Relaxed structures: amorphous Zr41Si29Hf25Ti5 oxide

A learned potential made each cell by melting and quenching, and DFT then relaxed it at 0 K.

A cell of the glass, with its volume free (Hf8O68Si10Ti2Zr14), relaxed in r2SCAN+rVV10:
102
Lattice="10.9524 0 0 0 10.9524 0 0 0 10.9524" pbc="T T T"
O 1.308 8.608 0.14
O 9.535 3.591 0.325
O 7.539 5.87 0.537
O 9.456 9.92 0.478
Zr 0.489 2.508 0.581
Si 2.765 4.933 0.632
O 5.106 6.45 0.738
O 4.011 3.957 0.859
O 4.076 8.739 0.872
O 10.726 6.123 0.975
Zr 10.609 8.182 1.187
O 6.067 10.7 1.323
O 9.721 1.379 1.421
O 1.566 1.091 1.564
Zr 5.424 2.894 1.797
Si 4.714 7.564 1.819
Si 9.606 10.789 1.835
O 7.497 2.43 2.039
O 2.189 5.356 2.054
O 0.16 3.402 2.411
Hf 7.626 6.272 2.474
O 6.157 8.055 2.476
O 3.993 1.289 2.584
O 10.759 9.925 2.6
Si 2.53 0.577 2.73
O 6.229 4.719 2.684
O 9.057 7.764 2.655
Hf 0.363 5.371 2.788
O 9.104 4.971 2.997
O 8.446 10.63 2.978
Hf 9.141 2.884 3.087
O 3.717 7.328 3.073
O 0.769 7.606 3.137
O 2.602 9.915 3.057
Hf 6.565 9.986 3.1
Ti 2.344 8.262 3.809
O 5.261 2.807 4.095
Zr 9.713 8.962 4.241
O 2.233 1.093 4.338
O 10.163 1.63 4.315
O 7.059 6.384 4.48
O 5.481 10.824 4.478
O 0.806 5.133 4.638
Zr 6.432 4.359 4.686
O 7.654 8.932 4.703
O 7.996 3.089 4.838
Zr 4.298 1.345 4.881
Si 6.897 7.688 5.473
Hf 0.565 1.244 5.588
O 10.162 7.561 5.602
O 0.069 10.031 5.578
O 5.338 7.985 5.701
O 2.322 8.106 5.682
O 4.938 4.856 5.961
Si 0.507 4.589 6.087
O 1.091 3.088 6.218
O 9.841 4.448 6.438
O 7.277 4.631 6.845
O 7.656 7.296 6.794
O 3.924 2.012 6.857
Zr 0.496 8.463 6.901
Zr 8.47 2.797 7.025
O 0.912 5.908 7.007
O 3.859 9.959 6.983
O 7.12 1.295 7.109
O 10.078 1.428 7.239
Zr 4.028 8.049 7.178
Si 5.735 4.919 7.364
Hf 9.127 6.167 7.398
O 1.467 0.584 7.587
O 7.635 9.694 7.882
Si 3.831 3.109 8.146
O 2.823 4.364 8.063
O 5.35 6.296 8.112
O 9.998 7.82 8.141
Si 7.048 0.189 8.273
O 5.331 3.7 8.349
Zr 3.383 0.375 8.378
Si 0.041 0.722 8.42
O 2.116 7.754 8.449
O 10.616 10.111 8.589
O 5.526 0.122 8.92
Zr 1.543 5.567 8.937
O 8.321 3.115 8.95
O 10.512 5.259 9.002
O 7.953 6.054 9.056
O 3.395 2.126 9.336
O 4.641 8.248 9.293
Zr 8.914 9.221 9.431
O 7.996 0.423 9.645
O 0.091 1.543 9.785
Zr 6.228 6.789 9.981
O 3.23 10.197 10.005
Ti 2.8 8.31 10.238
O 6.916 8.65 10.365
O 2.785 6.265 10.542
Hf 9.324 5.497 10.577
O 9.446 7.627 10.574
Hf 5.337 9.909 10.615
O 1.587 4.105 10.714
Zr 8.025 2.21 10.77
O 6.12 2.509 10.912

A cell of the glass, with its volume free (Hf9O68Si10TiZr14), relaxed in r2SCAN+rVV10:
102
Lattice="10.7671 0 0 0 10.7671 0 0 0 10.7671" pbc="T T T"
O 4.151 3.323 0.056
Ti 4.509 7.192 0.09
O 0.27 7.855 0.088
O 0.751 10.415 0.132
O 9.607 2.887 0.237
Si 8.314 1.906 0.54
O 2.589 7.348 0.504
O 9.43 5.482 0.613
Si 5.223 10.277 0.616
O 4.163 9.068 0.684
O 9.126 9.26 0.752
O 6.975 2.697 0.908
O 1.227 2.403 1.139
O 6.676 9.899 1.208
Zr 1.739 9.058 1.369
Zr 0.268 4.371 1.508
O 5.266 6.321 1.501
Hf 5.097 2.738 1.56
O 7.648 7.251 1.577
Zr 9.63 7.332 1.592
O 4.851 0.724 1.668
Si 8.156 10.072 1.754
O 8.666 0.922 1.885
O 2.42 0.057 2.212
O 0.62 6.227 2.165
Si 1.796 1.546 2.407
Si 6.552 6.568 2.505
O 0.33 8.694 2.84
O 3.157 2.299 2.961
O 4.996 4.13 2.994
O 9.524 4.011 3.08
O 7.318 5.181 3.131
O 8.42 9.374 3.15
O 1.363 4.262 3.311
O 0.549 1.377 3.4
O 3.813 8.934 3.398
O 3.132 6.275 3.583
O 9.434 6.712 3.628
Hf 4.198 0.228 3.688
Zr 9.504 2.048 3.841
O 6.149 7.354 3.861
Zr 3.222 4.238 4.017
Si 8.848 5.219 4.044
O 7.56 2.467 4.086
Hf 0.89 6.289 4.226
Si 3.534 7.68 4.349
O 5.977 10.2 4.427
O 5.237 1.877 4.468
Hf 6.274 3.94 4.616
Zr 9.8 9.117 4.566
O 2.017 7.937 4.944
O 8.889 0.395 4.978
O 2.937 0.303 5.158
O 10.208 5.147 5.268
O 7.854 5.232 5.439
Hf 6.847 0.985 5.505
O 4.597 4.676 5.528
Hf 6.271 8.471 5.569
O 10.068 2.709 5.674
O 2.026 5.053 5.658
O 8.304 8.288 5.684
O 4.388 7.533 5.766
O 10.633 7.513 5.786
O 0.124 10.092 6.006
O 6.6 2.97 6.409
Si 2.72 0.824 6.683
O 1.389 1.819 6.672
Zr 9.033 6.514 6.67
Hf 10.083 1.01 6.808
Hf 0.684 3.885 6.774
Zr 1.463 8.665 6.84
O 6.257 10.171 6.881
O 3.987 1.656 7.215
Zr 3.778 5.631 7.212
O 8.124 1.13 7.288
O 6.753 7.258 7.295
O 2.475 10.215 7.523
O 2.338 6.999 7.638
O 10.544 5.439 7.822
O 2.574 4.137 7.939
Si 6.544 3.462 7.95
O 5.243 4.447 8.132
O 0.312 8.176 8.445
O 10.562 2.932 8.469
O 7.903 4.094 8.499
O 10.528 0.243 8.623
Zr 6.879 0.225 8.668
O 6.028 2.201 8.833
Si 7.261 7.637 8.808
Hf 3.896 2.81 8.873
O 8.602 6.658 8.869
O 8.001 9.133 8.899
O 2.374 1.691 9.45
Zr 9.533 4.666 9.478
O 3.729 6.217 9.457
Zr 1.624 6.627 9.602
Zr 10.058 9.368 9.7
O 5.296 0.012 9.878
O 6.057 7.596 9.862
Zr 0.587 1.618 9.981
O 8.28 0.803 10.135
O 0.875 4.876 10.312

A cell of the glass, with its volume free (Hf8O64Si9Ti2Zr13), relaxed in r2SCAN+rVV10:
96
Lattice="10.8033 0 0 0 10.8033 0 0 0 10.8033" pbc="T T T"
O 3.338 1.431 0.016
O 6.012 1.367 0.145
O 10.535 8.068 0.208
Hf 8.58 8.753 0.491
Hf 10.054 5.945 0.65
Si 3.495 2.917 0.695
Zr 1.703 8.348 0.771
O 1.354 10.468 0.835
O 4.241 9.343 0.927
Si 9.123 2.597 1.067
O 2.099 3.608 1.095
O 9.366 4.186 1.061
O 10.534 1.885 1.322
Zr 4.888 0.304 1.376
O 1.097 6.103 1.384
O 4.384 2.529 2.022
O 8.61 10.03 1.996
O 9.127 7.238 2.154
O 8.135 2.036 2.285
Zr 0.797 0.809 2.482
O 2.612 7.654 2.673
O 6.355 0.148 2.809
O 3.299 0.312 2.886
O 6.664 7.256 2.914
Si 8.085 0.489 3.059
O 7.98 4.965 3.105
O 0.851 9.631 3.106
Si 8.103 6.545 3.246
O 9.809 0.596 3.63
Hf 2.809 9.318 3.712
O 4.81 8.863 3.817
O 1.698 2.025 3.902
Zr 3.756 2.174 3.952
O 0.443 4.702 3.952
Zr 1.805 6.129 3.953
Zr 9.941 8.832 4.021
O 4.684 6.055 4.092
Si 5.556 7.423 4.089
O 0.52 7.457 4.425
O 5.422 3.504 4.483
Zr 7.587 3.556 4.464
O 8.076 9.899 4.456
O 7.457 1.337 4.637
O 8.681 7.152 4.646
O 3.042 4.06 4.679
Hf 6.115 10.21 4.852
Si 4.493 4.752 5.089
O 4.58 0.912 5.346
O 9.386 2.849 5.32
Zr 0.568 3.272 5.278
O 6.246 7.866 5.48
O 2.624 9.45 5.621
Zr 9.248 0.751 5.709
O 7.389 4.931 5.75
O 2.762 6.438 5.78
O 10.345 9.694 5.762
O 0.475 1.244 6.132
O 4.787 4.983 6.622
Hf 7.745 6.795 6.589
Zr 1.279 10.304 6.745
O 6.294 10.424 6.747
O 0.817 4.325 6.921
O 9.469 6.149 7.383
Si 2.825 6.748 7.384
Zr 4.818 0.912 7.559
O 9.071 0.465 7.723
O 1.292 7.258 7.688
O 7.922 8.482 7.664
O 2.775 0.574 7.861
Ti 0.258 5.739 7.894
O 4.035 7.626 7.973
O 6.737 5.983 8.181
O 4.896 2.802 8.322
O 6.83 1.324 8.372
O 2.888 5.403 8.487
Hf 4.883 4.757 8.58
O 0.435 9.96 8.558
Zr 7.233 10.01 8.614
O 5.071 10.178 8.924
Si 10.057 0.224 8.997
O 0.246 1.369 9.533
Hf 1.968 0.302 9.788
Ti 6.82 2.413 9.782
O 0.32 5.359 9.771
Si 6.955 5.959 9.81
O 2.536 9.185 9.823
O 6.708 4.326 9.937
Zr 4.53 8.37 9.878
O 9 10.238 9.968
O 5.482 6.504 10.209
O 8.505 2.22 10.416
O 6.792 8.926 10.377
O 4.01 4.078 10.468
O 8.264 6.614 10.49
Hf 2.209 5.235 10.608
O 3.028 7.005 10.758

A cell of the glass, with its volume free (Hf8O68Si10Ti2Zr14), relaxed in r2SCAN+rVV10:
102
Lattice="10.9799 0 0 0 10.9799 0 0 0 10.9799" pbc="T T T"
O 3.935 6.79 0.01
O 9.101 2.057 0.154
Zr 4.263 0.032 0.308
Zr 7.991 3.672 0.327
Zr 1.23 10.078 0.271
O 5.958 3.818 0.44
Zr 9.072 7.072 0.718
O 0.882 3.224 0.795
O 6.362 0.017 0.948
O 2.925 9.239 0.94
O 2.177 0.742 1.135
O 2.257 5.706 1.524
O 0.014 7.182 1.488
O 10.779 9.842 1.614
Zr 3.847 7.732 1.948
O 3.175 3.012 2.221
Hf 4.933 3.819 2.174
O 8.123 4.181 2.294
O 4.377 0.22 2.369
O 5.177 5.903 2.366
O 8.246 9.727 2.384
Ti 1.349 3.626 2.481
O 5.435 8.668 2.519
O 8.503 6.981 2.587
O 10.728 4.778 2.736
Ti 0.944 6.456 2.795
Si 9.761 9.974 2.861
Zr 6.33 10.394 2.92
O 5.854 2.395 3.034
O 2.117 7.865 3.178
Hf 2.77 1.046 3.251
Si 9.284 4.348 3.402
O 9.993 0.458 3.529
O 1.159 2.29 3.589
O 2.071 4.929 3.858
Si 5.405 5.967 3.992
O 1.879 10.462 3.987
O 7.48 0.929 4.07
O 9.423 2.903 4.096
O 10.144 8.954 4.118
Si 8.989 1.399 4.34
O 4.874 4.44 4.334
O 4.291 7.074 4.438
Hf 8.451 7.374 4.507
O 6.782 6.338 4.636
O 9.202 5.333 4.703
O 0.374 6.823 4.755
Hf 1.208 8.852 4.816
O 5.329 10.817 4.812
Hf 5.789 1.926 4.945
O 3.7 2.133 4.909
O 7.38 9.023 5.052
Zr 2.955 4.069 5.314
O 9.11 1.203 5.969
O 6.971 3.179 5.975
Si 3.882 7.167 6.04
O 2.738 8.314 6.068
Hf 10.598 5.726 6.247
Zr 6.064 9.665 6.319
O 1.154 4.244 6.43
O 3.529 5.651 6.453
O 8.919 6.905 6.644
O 0.955 9.925 6.65
O 5.175 7.815 6.81
O 0.722 1.693 6.927
O 6.518 0.796 7.009
Zr 10.393 0.181 7.083
O 9.909 3.828 7.354
Zr 8.098 2.682 7.459
Si 0.49 3.173 7.506
O 4.299 10.632 7.457
O 0.479 6.874 7.65
O 9.394 9.54 7.672
O 4.632 2.385 7.975
Zr 2.53 9.653 8.028
Si 5.226 0.881 8.058
O 6.777 8.978 8.326
Zr 8.611 7.969 8.35
O 9.386 1.319 8.566
O 3.294 7.948 8.583
O 1.145 3.2 8.95
O 5.429 5.583 9.04
O 7.203 3.257 9.154
Si 0.598 7.334 9.19
Zr 5.083 7.55 9.196
O 1.043 8.901 9.43
O 5.821 0.462 9.497
Zr 5.087 3.687 9.544
O 10.042 7.409 9.732
O 2.699 10.896 9.674
O 1.444 6.279 10.041
O 0.311 0.773 10.236
Si 9.671 0.931 10.155
O 3.195 4.298 10.396
O 7.665 7.979 10.45
Hf 7.01 9.95 10.365
O 8.945 10.49 10.355
Hf 1.992 2.253 10.519
O 5.124 9.125 10.519
O 4.044 2 10.679
O 8.829 5.332 10.843
Si 2.678 5.741 10.911

A cell of the glass, with its volume free (Hf9O68Si10TiZr14), relaxed in r2SCAN+rVV10:
102
Lattice="10.8532 0 0 0 10.8532 0 0 0 10.8532" pbc="T T T"
O 6.064 6.043 0.216
Si 6.596 7.641 0.153
Zr 5.204 10.463 0.439
O 8.194 7.431 0.533
Si 2.332 10.851 0.61
O 1.128 3.911 1.037
O 5.724 8.567 1.071
O 3.009 9.466 1.108
O 3.845 4.932 1.155
Hf 7.762 5.158 1.197
Si 8.827 10.744 1.246
O 9.729 5.466 1.321
O 9.216 1.411 1.564
O 1.388 6.802 1.603
Hf 0.206 2.167 1.749
Zr 10.264 7.457 1.678
O 1.516 0.716 1.759
O 7.303 10.425 1.753
O 5.151 0.822 2.061
O 9.758 9.721 2.145
O 7.136 3.785 2.37
Zr 2.307 4.812 2.413
O 6.936 6.331 2.78
Si 6.285 0.123 2.951
O 2.974 3.025 3.137
O 0.101 3.61 3.279
O 0.16 8.081 3.454
O 5.59 9.688 3.676
O 10.752 1.182 3.773
O 7.191 0.971 3.93
O 4.455 5.291 3.918
Hf 6.302 4.652 3.962
Zr 10.486 9.995 4.095
Zr 6.473 7.858 4.157
Si 3.825 2.341 4.291
O 1.911 5.691 4.273
O 8.269 8.705 4.341
O 3.92 0.736 4.379
Si 10.481 2.654 4.488
O 5.369 2.884 4.671
O 9.394 5.846 4.664
O 4.281 7.806 4.737
O 8.868 2.757 4.803
Zr 3.606 9.736 4.91
O 1.596 9.943 4.946
Zr 0.313 6.747 4.958
Si 8.039 1.424 5.206
O 6.907 6.014 5.386
O 9.067 0.179 5.546
Zr 3.54 6.086 5.554
O 3.247 2.671 5.797
O 0.422 2.822 5.848
O 10.437 8.752 5.827
O 6.361 8.806 6.067
O 1.891 7.436 6.25
O 7.028 1.702 6.424
Ti 8.648 5.832 6.362
Hf 8.406 9.199 6.355
O 4.972 4.632 6.751
O 10.528 6.088 6.788
Hf 5.098 2.551 6.855
O 2.414 4.971 6.994
O 3.385 9.768 6.955
Hf 1.189 9.315 7.059
Zr 1.748 3.036 7.259
O 8.572 4.279 7.355
O 8.482 7.46 7.352
O 4.681 7.048 7.536
O 5.182 0.61 7.708
O 1.352 0.588 7.811
Zr 5.525 8.985 7.937
Si 5.205 5.597 8.047
O 7.454 9.972 7.978
Zr 1.173 6.16 8.097
O 3.476 2.383 8.246
O 10.215 9.52 8.217
O 9.143 1.487 8.397
Hf 7.245 1.042 8.523
O 6.499 3.042 8.511
O 0.557 4.037 8.528
O 6.766 5.62 8.469
Hf 3.305 0.42 8.674
Si 7.624 4.237 8.674
O 1.637 8.123 8.667
Hf 10.539 0.527 9.343
O 4.402 4.985 9.324
O 9.955 6.319 9.31
Zr 9.143 8.089 9.374
O 4.374 9.678 9.448
O 6.761 8.135 9.47
O 1.481 5.882 10.074
O 1.473 10.402 10.146
O 8.34 4.241 10.154
O 6.48 0.629 10.255
Zr 10.755 4.527 10.356
O 0.009 2.165 10.504
O 3.837 7.19 10.543
O 9.116 10.366 10.526
O 3.504 0.89 10.72
Si 4.41 5.727 10.768
Zr 2.004 7.928 10.756
O 10.741 8.273 10.834

A cell of the glass, with its volume free (Hf8O64Si9Ti2Zr13), relaxed in r2SCAN+rVV10:
96
Lattice="10.6868 0 0 0 10.6868 0 0 0 10.6868" pbc="T T T"
O 9.13 3.784 0.234
Ti 2.747 4.505 0.312
O 5.23 7.139 0.347
O 6.232 2.333 0.813
Zr 2.213 10.253 1.143
O 6.672 5.133 1.212
O 1.711 5.831 1.227
Zr 0.015 2.585 1.266
Hf 0.495 7.452 1.312
O 3.849 9.1 1.298
Si 7.855 8.256 1.52
O 7.718 9.873 1.457
O 3.666 1.126 1.57
Zr 7.708 3.435 1.65
O 8.798 1.572 1.794
O 3.906 4.587 1.815
O 9.372 7.886 1.866
O 0.853 0.804 2.128
O 1.793 3.361 2.102
Zr 5.269 6.297 2.383
O 6.754 7.636 2.501
O 1.357 8.935 2.537
Si 8.236 0.254 2.559
O 9.826 3.803 2.605
Zr 3.456 2.519 3.081
O 0.333 6.489 3.241
Zr 2.037 5.215 3.251
O 3.447 6.839 3.388
O 6.952 0.643 3.496
O 5.345 2.849 3.485
O 9.397 10.314 3.477
O 7.604 3.824 3.749
Hf 0.657 10.315 3.859
O 5.704 5.434 4.094
O 2.275 1.35 4.355
Si 6.101 3.918 4.43
O 3.182 4.056 4.518
Hf 9.475 4.176 4.536
O 0.766 4.068 4.701
Si 0.072 6.91 4.813
O 5.811 9.263 4.789
Si 6.371 0.129 4.916
O 2.566 9.592 4.982
O 10.557 8.494 5.067
Hf 3.164 7.743 5.183
O 1.623 6.394 5.299
O 5.028 0.918 5.419
O 9.581 5.99 5.384
O 10.656 0.319 5.641
O 9.255 2.586 5.652
O 7.584 0.122 6.009
Hf 3.155 0.628 5.95
O 6.141 3.552 6.002
O 4.905 7.291 6.096
O 7.701 8.06 6.16
Si 6.12 8.404 6.172
Hf 1.979 4.092 6.334
Si 10.222 1.644 6.48
Zr 9.125 9.506 6.462
O 0.838 2.409 7.061
O 3.202 2.408 7.137
O 3.765 4.857 7.145
O 2.576 7.846 7.219
O 5.635 9.441 7.37
O 2.046 0.086 7.583
Hf 5.085 3.246 7.62
O 9.59 0.709 7.685
O 0.856 4.939 7.77
O 10.53 8.619 7.939
Zr 3.994 6.632 8.137
O 9.259 3.055 8.449
O 8.092 9.324 8.373
O 5.429 1.342 8.493
O 5.863 6.978 8.521
Zr 1.753 9.109 8.629
Ti 6.579 10.419 8.634
O 8.475 5.908 8.745
Zr 1.895 1.895 8.937
Si 9.209 1.558 9.074
O 5.933 4.22 9.074
Zr 10.178 4.684 9.207
Hf 9.128 7.723 9.164
O 7.806 0.954 9.529
O 3.541 8.341 9.454
O 3.31 5.572 9.753
O 2.601 0.306 9.946
O 3.516 2.819 9.875
Zr 6.671 5.842 9.915
O 10.581 1.351 9.987
O 1.086 3.562 10.248
O 10.489 6.633 10.192
O 5.555 9.901 10.175
Zr 4.872 1.402 10.585
O 7.755 7.707 10.646
O 1.055 8.952 10.619
Si 4.607 8.591 10.664
